Relaxed crystal structures

V15GeP64 (C2), relaxed in r2SCAN:
{"group": "C2", "cell": {"a": 10.638, "b": 22.206, "c": 12.216, "beta": 112.35}, "sites": [["V", "2a", 0, 0, 0], ["V", "2a", 0, 0.4986, 0], ["V", "2b", 0, 0.0016, 0.5], ["V", "4c", 0.0004, 0.4304, 0.7623], ["V", "4c", 0.0033, 0.9319, 0.2521], ["V", "4c", 0.2484, 0.1826, 0.7518], ["V", "4c", 0.2488, 0.6816, 0.7506], ["V", "4c", 0.2495, 0.2498, 0.9983], ["V", "4c", 0.25, 0.2525, 0.5015], ["Ge", "2b", 0, 0.4997, 0.5], ["P", "4c", 0.1091, 0.601, 0.7828], ["P", "4c", 0.11, 0.1009, 0.7825], ["P", "4c", 0.1096, 0.2609, 0.7849], ["P", "4c", 0.1103, 0.7604, 0.7874], ["P", "4c", 0.1107, 0.1747, 0.5371], ["P", "4c", 0.1111, 0.3338, 0.5332], ["P", "4c", 0.1114, 0.8311, 0.0317], ["P", "4c", 0.1113, 0.832, 0.5328], ["P", "4c", 0.1116, 0.1714, 0.0357], ["P", "4c", 0.1118, 0.3297, 0.0323], ["P", "4c", 0.1116, 0.6715, 0.0361], ["P", "4c", 0.1118, 0.6744, 0.5363], ["P", "4c", 0.1129, 0.2604, 0.2868], ["P", "4c", 0.1128, 0.7609, 0.2845], ["P", "4c", 0.1138, 0.1012, 0.2823], ["P", "4c", 0.1139, 0.6015, 0.2787], ["P", "4c", 0.135, 0.5075, 0.7261], ["P", "4c", 0.1355, 0.0839, 0.4686], ["P", "4c", 0.136, 0.3535, 0.721], ["P", "4c", 0.1363, 0.9214, 0.9614], ["P", "4c", 0.1368, 0.0103, 0.7143], ["P", "4c", 0.1374, 0.5805, 0.9695], ["P", "4c", 0.1371, 0.8508, 0.7189], ["P", "4c", 0.1382, 0.4203, 0.4493], ["P", "4c", 0.1391, 0.0807, 0.9683], ["P", "4c", 0.1388, 0.3507, 0.217], ["P", "4c", 0.1393, 0.9231, 0.4671], ["P", "4c", 0.1395, 0.5087, 0.2124], ["P", "4c", 0.1402, 0.8516, 0.2176], ["P", "4c", 0.1411, 0.421, 0.9692], ["P", "4c", 0.1425, 0.0099, 0.2166], ["P", "4c", 0.144, 0.5862, 0.4653]]}

V15P64S (C2), relaxed in r2SCAN:
{"group": "C2", "cell": {"a": 10.6, "b": 22.288, "c": 12.265, "beta": 112}, "sites": [["V", "2a", 0, 0, 0], ["V", "2a", 0, 0.4992, 0], ["V", "2b", 0, 0.9992, 0.5], ["V", "4c", 0.0028, 0.9308, 0.2509], ["V", "4c", 0.0036, 0.429, 0.7634], ["V", "4c", 0.2465, 0.7486, 0.499], ["V", "4c", 0.2493, 0.2494, 0.9981], ["V", "4c", 0.25, 0.1809, 0.7479], ["V", "4c", 0.2498, 0.6806, 0.75], ["P", "4c", 0.1102, 0.7587, 0.286], ["P", "4c", 0.1113, 0.1713, 0.5355], ["P", "4c", 0.1106, 0.2585, 0.7849], ["P", "4c", 0.1117, 0.0997, 0.2826], ["P", "4c", 0.1115, 0.1, 0.7813], ["P", "4c", 0.1116, 0.1707, 0.0358], ["P", "4c", 0.1116, 0.3247, 0.5334], ["P", "4c", 0.1119, 0.3294, 0.0314], ["P", "4c", 0.1124, 0.5995, 0.2845], ["P", "4c", 0.1122, 0.6009, 0.7876], ["P", "4c", 0.1117, 0.6686, 0.5361], ["P", "4c", 0.1116, 0.672, 0.0402], ["P", "4c", 0.1123, 0.7591, 0.787], ["P", "4c", 0.1116, 0.8302, 0.032], ["P", "4c", 0.1125, 0.8311, 0.5321], ["P", "4c", 0.1128, 0.2584, 0.2874], ["P", "4c", 0.1287, 0.411, 0.4449], ["P", "4c", 0.1362, 0.5824, 0.971], ["P", "4c", 0.1356, 0.9208, 0.9625], ["P", "4c", 0.1373, 0.0105, 0.2097], ["P", "4c", 0.1382, 0.0092, 0.7142], ["P", "4c", 0.1382, 0.5097, 0.2119], ["P", "4c", 0.1378, 0.8492, 0.2178], ["P", "4c", 0.1376, 0.8498, 0.7183], ["P", "4c", 0.1391, 0.0811, 0.469], ["P", "4c", 0.139, 0.3479, 0.2159], ["P", "4c", 0.1392, 0.5778, 0.4701], ["P", "4c", 0.1396, 0.0806, 0.9671], ["P", "4c", 0.1396, 0.3497, 0.7201], ["P", "4c", 0.142, 0.421, 0.9713], ["P", "4c", 0.1416, 0.922, 0.4629], ["P", "4c", 0.1431, 0.5121, 0.7297], ["S", "2b", 0, 0.465, 0.5]]}

V15AsP64 (C2), relaxed in r2SCAN:
{"group": "C2", "cell": {"a": 10.634, "b": 22.233, "c": 12.222, "beta": 112.23}, "sites": [["V", "2a", 0, 0, 0], ["V", "2a", 0, 0.4992, 0], ["V", "2b", 0, 0.0017, 0.5], ["V", "4c", 0.0008, 0.4301, 0.7618], ["V", "4c", 0.0024, 0.9318, 0.2515], ["V", "4c", 0.2494, 0.1824, 0.7519], ["V", "4c", 0.2491, 0.6817, 0.7509], ["V", "4c", 0.2497, 0.2497, 0.9986], ["V", "4c", 0.2499, 0.2526, 0.5011], ["As", "2b", 0, 0.5007, 0.5], ["P", "4c", 0.1103, 0.2605, 0.7854], ["P", "4c", 0.1103, 0.601, 0.7826], ["P", "4c", 0.1103, 0.7601, 0.7874], ["P", "4c", 0.1108, 0.101, 0.7827], ["P", "4c", 0.1115, 0.1715, 0.0358], ["P", "4c", 0.1107, 0.1749, 0.5372], ["P", "4c", 0.1111, 0.333, 0.5335], ["P", "4c", 0.1125, 0.2602, 0.2867], ["P", "4c", 0.1117, 0.3295, 0.0321], ["P", "4c", 0.1117, 0.6712, 0.0363], ["P", "4c", 0.1118, 0.675, 0.5373], ["P", "4c", 0.1116, 0.831, 0.0317], ["P", "4c", 0.1115, 0.8322, 0.5327], ["P", "4c", 0.1127, 0.1016, 0.2816], ["P", "4c", 0.1127, 0.6016, 0.279], ["P", "4c", 0.1125, 0.7607, 0.285], ["P", "4c", 0.1349, 0.0842, 0.4679], ["P", "4c", 0.1368, 0.3529, 0.721], ["P", "4c", 0.1374, 0.8509, 0.719], ["P", "4c", 0.137, 0.9212, 0.9619], ["P", "4c", 0.1377, 0.0104, 0.7145], ["P", "4c", 0.1376, 0.5805, 0.9692], ["P", "4c", 0.1394, 0.0103, 0.2143], ["P", "4c", 0.1388, 0.0807, 0.9685], ["P", "4c", 0.139, 0.3501, 0.2167], ["P", "4c", 0.1385, 0.4197, 0.4518], ["P", "4c", 0.1392, 0.5093, 0.2123], ["P", "4c", 0.1389, 0.9231, 0.4658], ["P", "4c", 0.1396, 0.508, 0.7266], ["P", "4c", 0.1397, 0.8515, 0.2175], ["P", "4c", 0.1407, 0.4209, 0.9696], ["P", "4c", 0.1448, 0.5872, 0.4663]]}

VP4 (C2/c), relaxed in HSEsol:
{"group": "C2/c", "cell": {"a": 5.256, "b": 11.024, "c": 6.028, "beta": 111.99}, "sites": [["V", "4e", 0, 0.0685, 0.25], ["P", "8f", 0.2229, 0.4104, 0.3222], ["P", "8f", 0.2235, 0.27, 0.8138]]}

V15RuP64 (C2), relaxed in r2SCAN:
{"group": "C2", "cell": {"a": 10.601, "b": 22.14, "c": 12.188, "beta": 112.17}, "sites": [["V", "2a", 0, 0, 0], ["V", "2a", 0, 0.4991, 0], ["V", "2b", 0, 0.0019, 0.5], ["V", "4c", 0.001, 0.4312, 0.7611], ["V", "4c", 0.0025, 0.9328, 0.2514], ["V", "4c", 0.2495, 0.1822, 0.75], ["V", "4c", 0.2489, 0.682, 0.7508], ["V", "4c", 0.2496, 0.2528, 0.5012], ["V", "4c", 0.2498, 0.7496, 0.0009], ["Ru", "2b", 0, 0.5082, 0.5], ["P", "4c", 0.1101, 0.7606, 0.7867], ["P", "4c", 0.1108, 0.1014, 0.7823], ["P", "4c", 0.1108, 0.2606, 0.7852], ["P", "4c", 0.1109, 0.3363, 0.5318], ["P", "4c", 0.111, 0.6006, 0.7816], ["P", "4c", 0.1114, 0.6709, 0.0363], ["P", "4c", 0.1114, 0.6738, 0.536], ["P", "4c", 0.1117, 0.1715, 0.0361], ["P", "4c", 0.1117, 0.1729, 0.5361], ["P", "4c", 0.1124, 0.2602, 0.2872], ["P", "4c", 0.112, 0.3297, 0.0318], ["P", "4c", 0.1115, 0.6011, 0.2824], ["P", "4c", 0.1115, 0.8309, 0.0316], ["P", "4c", 0.1123, 0.834, 0.5321], ["P", "4c", 0.1127, 0.1016, 0.2815], ["P", "4c", 0.1126, 0.7611, 0.2853], ["P", "4c", 0.1315, 0.4277, 0.4572], ["P", "4c", 0.1336, 0.5091, 0.7113], ["P", "4c", 0.1359, 0.5825, 0.4692], ["P", "4c", 0.1364, 0.9215, 0.9612], ["P", "4c", 0.1372, 0.8515, 0.7186], ["P", "4c", 0.1376, 0.0108, 0.7135], ["P", "4c", 0.1383, 0.0806, 0.9679], ["P", "4c", 0.1377, 0.3527, 0.7198], ["P", "4c", 0.1382, 0.5799, 0.968], ["P", "4c", 0.1393, 0.5106, 0.2119], ["P", "4c", 0.1392, 0.8519, 0.2174], ["P", "4c", 0.1395, 0.0821, 0.4677], ["P", "4c", 0.1398, 0.3498, 0.2167], ["P", "4c", 0.1412, 0.4212, 0.9695], ["P", "4c", 0.1423, 0.0105, 0.2153], ["P", "4c", 0.1429, 0.9254, 0.466]]}

V15WP64 (C2), relaxed in r2SCAN:
{"group": "C2", "cell": {"a": 10.614, "b": 22.171, "c": 12.102, "beta": 111.9}, "sites": [["V", "2a", 0, 0, 0], ["V", "2a", 0, 0.4995, 0], ["V", "2b", 0, 0.4988, 0.5], ["V", "4c", 0.0002, 0.9327, 0.2579], ["V", "4c", 0.0017, 0.4318, 0.7512], ["V", "4c", 0.2493, 0.1815, 0.2507], ["V", "4c", 0.2497, 0.2483, 0.5011], ["V", "4c", 0.25, 0.2498, 0.999], ["V", "4c", 0.2495, 0.682, 0.2508], ["W", "2b", 0, 0.9975, 0.5], ["P", "4c", 0.1109, 0.1005, 0.2831], ["P", "4c", 0.1111, 0.17, 0.5362], ["P", "4c", 0.1113, 0.1715, 0.0365], ["P", "4c", 0.1105, 0.2598, 0.2875], ["P", "4c", 0.1115, 0.3303, 0.0319], ["P", "4c", 0.1105, 0.601, 0.2823], ["P", "4c", 0.1114, 0.6703, 0.5359], ["P", "4c", 0.1112, 0.6714, 0.037], ["P", "4c", 0.1107, 0.7603, 0.286], ["P", "4c", 0.1115, 0.828, 0.5314], ["P", "4c", 0.1112, 0.8312, 0.0317], ["P", "4c", 0.1118, 0.1017, 0.7812], ["P", "4c", 0.1122, 0.2603, 0.7857], ["P", "4c", 0.1115, 0.3297, 0.5313], ["P", "4c", 0.1124, 0.6009, 0.7815], ["P", "4c", 0.1119, 0.7599, 0.7871], ["P", "4c", 0.1373, 0.0781, 0.4697], ["P", "4c", 0.1369, 0.4203, 0.4623], ["P", "4c", 0.1366, 0.5102, 0.2136], ["P", "4c", 0.1374, 0.852, 0.2194], ["P", "4c", 0.1372, 0.9216, 0.9599], ["P", "4c", 0.1379, 0.0098, 0.2149], ["P", "4c", 0.138, 0.3507, 0.2189], ["P", "4c", 0.1384, 0.5795, 0.4688], ["P", "4c", 0.1388, 0.0807, 0.968], ["P", "4c", 0.1385, 0.5806, 0.9685], ["P", "4c", 0.1389, 0.8501, 0.7172], ["P", "4c", 0.1395, 0.3513, 0.718], ["P", "4c", 0.1399, 0.4214, 0.9652], ["P", "4c", 0.1395, 0.51, 0.7136], ["P", "4c", 0.14, 0.9201, 0.4672], ["P", "4c", 0.1407, 0.0101, 0.714]]}

TaV15P64 (C2), relaxed in r2SCAN:
{"group": "C2", "cell": {"a": 10.625, "b": 22.21, "c": 12.125, "beta": 111.93}, "sites": [["Ta", "2a", 0, 0, 0], ["V", "2a", 0, 0.5028, 0], ["V", "2b", 0, 0.0039, 0.5], ["V", "2b", 0, 0.5035, 0.5], ["V", "4c", 0.001, 0.9361, 0.756], ["V", "4c", 0.0016, 0.4355, 0.2511], ["V", "4c", 0.2496, 0.1856, 0.75], ["V", "4c", 0.2496, 0.6859, 0.7504], ["V", "4c", 0.2498, 0.7524, 0.9992], ["V", "4c", 0.2499, 0.7537, 0.5006], ["P", "4c", 0.1111, 0.1048, 0.781], ["P", "4c", 0.1111, 0.1751, 0.0365], ["P", "4c", 0.1113, 0.1756, 0.5363], ["P", "4c", 0.1109, 0.2639, 0.787], ["P", "4c", 0.1111, 0.3327, 0.0315], ["P", "4c", 0.1115, 0.3344, 0.5319], ["P", "4c", 0.1111, 0.6047, 0.782], ["P", "4c", 0.1112, 0.6748, 0.0362], ["P", "4c", 0.1112, 0.6753, 0.5365], ["P", "4c", 0.1107, 0.7642, 0.7858], ["P", "4c", 0.1111, 0.8351, 0.5318], ["P", "4c", 0.1118, 0.1054, 0.2822], ["P", "4c", 0.1119, 0.2641, 0.2861], ["P", "4c", 0.1117, 0.6048, 0.2815], ["P", "4c", 0.1117, 0.7639, 0.2868], ["P", "4c", 0.1115, 0.8314, 0.0318], ["P", "4c", 0.1348, 0.4233, 0.9622], ["P", "4c", 0.1361, 0.5139, 0.7127], ["P", "4c", 0.1373, 0.9255, 0.4601], ["P", "4c", 0.1384, 0.0137, 0.7143], ["P", "4c", 0.1385, 0.3547, 0.7188], ["P", "4c", 0.1378, 0.584, 0.9687], ["P", "4c", 0.1383, 0.8542, 0.2173], ["P", "4c", 0.1376, 0.8558, 0.7192], ["P", "4c", 0.1392, 0.0845, 0.9678], ["P", "4c", 0.1388, 0.0849, 0.4685], ["P", "4c", 0.1393, 0.3548, 0.218], ["P", "4c", 0.1391, 0.5139, 0.2139], ["P", "4c", 0.1386, 0.5845, 0.4684], ["P", "4c", 0.1399, 0.4253, 0.4651], ["P", "4c", 0.1412, 0.0137, 0.2166], ["P", "4c", 0.1437, 0.9222, 0.9647]]}

NbV15P64 (C2), relaxed in r2SCAN:
{"group": "C2", "cell": {"a": 10.644, "b": 22.197, "c": 12.151, "beta": 112.09}, "sites": [["Nb", "2a", 0, 0, 0], ["V", "2a", 0, 0.503, 0], ["V", "2b", 0, 0.0042, 0.5], ["V", "2b", 0, 0.5038, 0.5], ["V", "4c", 0.0012, 0.4355, 0.2506], ["V", "4c", 0.0008, 0.936, 0.7553], ["V", "4c", 0.2498, 0.1858, 0.75], ["V", "4c", 0.2496, 0.6859, 0.7503], ["V", "4c", 0.2499, 0.7526, 0.9994], ["V", "4c", 0.2498, 0.754, 0.5003], ["P", "4c", 0.1112, 0.1052, 0.7811], ["P", "4c", 0.1112, 0.175, 0.0366], ["P", "4c", 0.1113, 0.1756, 0.5365], ["P", "4c", 0.111, 0.2642, 0.7869], ["P", "4c", 0.111, 0.3326, 0.0317], ["P", "4c", 0.1111, 0.6051, 0.782], ["P", "4c", 0.1111, 0.6748, 0.0364], ["P", "4c", 0.1113, 0.6753, 0.5365], ["P", "4c", 0.1115, 0.7643, 0.2868], ["P", "4c", 0.1109, 0.7645, 0.786], ["P", "4c", 0.1112, 0.8352, 0.5318], ["P", "4c", 0.1118, 0.1056, 0.2824], ["P", "4c", 0.1119, 0.2644, 0.2865], ["P", "4c", 0.1115, 0.3345, 0.532], ["P", "4c", 0.1118, 0.6051, 0.2816], ["P", "4c", 0.1117, 0.8314, 0.0319], ["P", "4c", 0.1349, 0.423, 0.9626], ["P", "4c", 0.1359, 0.5145, 0.7122], ["P", "4c", 0.1384, 0.0142, 0.7142], ["P", "4c", 0.1376, 0.5843, 0.9685], ["P", "4c", 0.1382, 0.8545, 0.2171], ["P", "4c", 0.1378, 0.8558, 0.719], ["P", "4c", 0.1375, 0.9254, 0.4605], ["P", "4c", 0.1386, 0.0851, 0.4685], ["P", "4c", 0.1391, 0.3549, 0.2179], ["P", "4c", 0.1386, 0.3549, 0.7186], ["P", "4c", 0.139, 0.5143, 0.2137], ["P", "4c", 0.1385, 0.5846, 0.4682], ["P", "4c", 0.1398, 0.0848, 0.9677], ["P", "4c", 0.1396, 0.4253, 0.4648], ["P", "4c", 0.1418, 0.0142, 0.2176], ["P", "4c", 0.1439, 0.9214, 0.9638]]}

ZrV15P64 (C2), relaxed in r2SCAN:
{"group": "C2", "cell": {"a": 10.637, "b": 22.306, "c": 12.185, "beta": 112.08}, "sites": [["Zr", "2a", 0, 0, 0], ["V", "2a", 0, 0.5036, 0], ["V", "2b", 0, 0.0049, 0.5], ["V", "2b", 0, 0.5047, 0.5], ["V", "4c", 0.0001, 0.9356, 0.2501], ["V", "4c", 0.0006, 0.4356, 0.25], ["V", "4c", 0.2498, 0.6863, 0.2503], ["V", "4c", 0.2496, 0.6864, 0.7499], ["V", "4c", 0.2495, 0.7536, 0.9999], ["V", "4c", 0.2497, 0.7547, 0.4997], ["P", "4c", 0.1114, 0.1065, 0.2845], ["P", "4c", 0.1115, 0.1769, 0.5369], ["P", "4c", 0.1112, 0.1775, 0.0365], ["P", "4c", 0.1113, 0.2645, 0.7863], ["P", "4c", 0.1106, 0.3326, 0.0318], ["P", "4c", 0.1111, 0.6052, 0.2812], ["P", "4c", 0.1109, 0.6765, 0.0364], ["P", "4c", 0.1113, 0.6762, 0.5359], ["P", "4c", 0.1114, 0.7646, 0.2861], ["P", "4c", 0.1109, 0.7645, 0.7861], ["P", "4c", 0.1115, 0.8316, 0.0322], ["P", "4c", 0.1114, 0.8354, 0.532], ["P", "4c", 0.112, 0.1057, 0.7793], ["P", "4c", 0.1117, 0.2645, 0.2868], ["P", "4c", 0.1116, 0.3356, 0.532], ["P", "4c", 0.1119, 0.6051, 0.7824], ["P", "4c", 0.1341, 0.4232, 0.9644], ["P", "4c", 0.1357, 0.5147, 0.712], ["P", "4c", 0.1373, 0.5859, 0.969], ["P", "4c", 0.1384, 0.0865, 0.4699], ["P", "4c", 0.1385, 0.5144, 0.2142], ["P", "4c", 0.1376, 0.855, 0.2173], ["P", "4c", 0.138, 0.8554, 0.7186], ["P", "4c", 0.138, 0.926, 0.4637], ["P", "4c", 0.1385, 0.0141, 0.7138], ["P", "4c", 0.1387, 0.3545, 0.2178], ["P", "4c", 0.1391, 0.3551, 0.7188], ["P", "4c", 0.1389, 0.4261, 0.4644], ["P", "4c", 0.1386, 0.5857, 0.4679], ["P", "4c", 0.1413, 0.0885, 0.9663], ["P", "4c", 0.1425, 0.015, 0.2252], ["P", "4c", 0.146, 0.92, 0.9609]]}

V15SbP64 (C2), relaxed in r2SCAN:
{"group": "C2", "cell": {"a": 10.64, "b": 22.284, "c": 12.261, "beta": 112.44}, "sites": [["V", "2a", 0, 0, 0], ["V", "2a", 0, 0.4987, 0], ["V", "2b", 0, 0.0017, 0.5], ["V", "4c", 0.0009, 0.4297, 0.7632], ["V", "4c", 0.004, 0.9312, 0.2527], ["V", "4c", 0.2485, 0.1823, 0.7528], ["V", "4c", 0.2495, 0.2497, 0.9983], ["V", "4c", 0.2493, 0.2528, 0.5017], ["V", "4c", 0.2486, 0.6813, 0.7513], ["Sb", "2b", 0, 0.4999, 0.5], ["P", "4c", 0.1093, 0.2605, 0.7846], ["P", "4c", 0.1091, 0.6016, 0.7846], ["P", "4c", 0.1097, 0.1004, 0.7826], ["P", "4c", 0.1101, 0.76, 0.7876], ["P", "4c", 0.1105, 0.1751, 0.5377], ["P", "4c", 0.1109, 0.3331, 0.5346], ["P", "4c", 0.111, 0.8312, 0.5334], ["P", "4c", 0.1116, 0.1713, 0.0354], ["P", "4c", 0.1117, 0.3294, 0.0327], ["P", "4c", 0.1118, 0.6714, 0.0362], ["P", "4c", 0.1117, 0.6762, 0.5375], ["P", "4c", 0.1115, 0.8311, 0.0317], ["P", "4c", 0.1129, 0.2601, 0.286], ["P", "4c", 0.1135, 0.6015, 0.2755], ["P", "4c", 0.1133, 0.7606, 0.2841], ["P", "4c", 0.1143, 0.1012, 0.2822], ["P", "4c", 0.1346, 0.0846, 0.4682], ["P", "4c", 0.1349, 0.3537, 0.7222], ["P", "4c", 0.1363, 0.921, 0.9613], ["P", "4c", 0.1367, 0.0099, 0.7148], ["P", "4c", 0.1374, 0.5807, 0.9704], ["P", "4c", 0.1374, 0.8502, 0.7192], ["P", "4c", 0.1371, 0.9221, 0.4675], ["P", "4c", 0.1379, 0.3507, 0.2165], ["P", "4c", 0.1381, 0.5058, 0.7369], ["P", "4c", 0.1387, 0.0808, 0.9681], ["P", "4c", 0.1396, 0.5072, 0.2129], ["P", "4c", 0.1412, 0.0099, 0.216], ["P", "4c", 0.1408, 0.4205, 0.9697], ["P", "4c", 0.141, 0.8512, 0.2174], ["P", "4c", 0.1422, 0.4163, 0.4441], ["P", "4c", 0.1456, 0.5904, 0.4623]]}
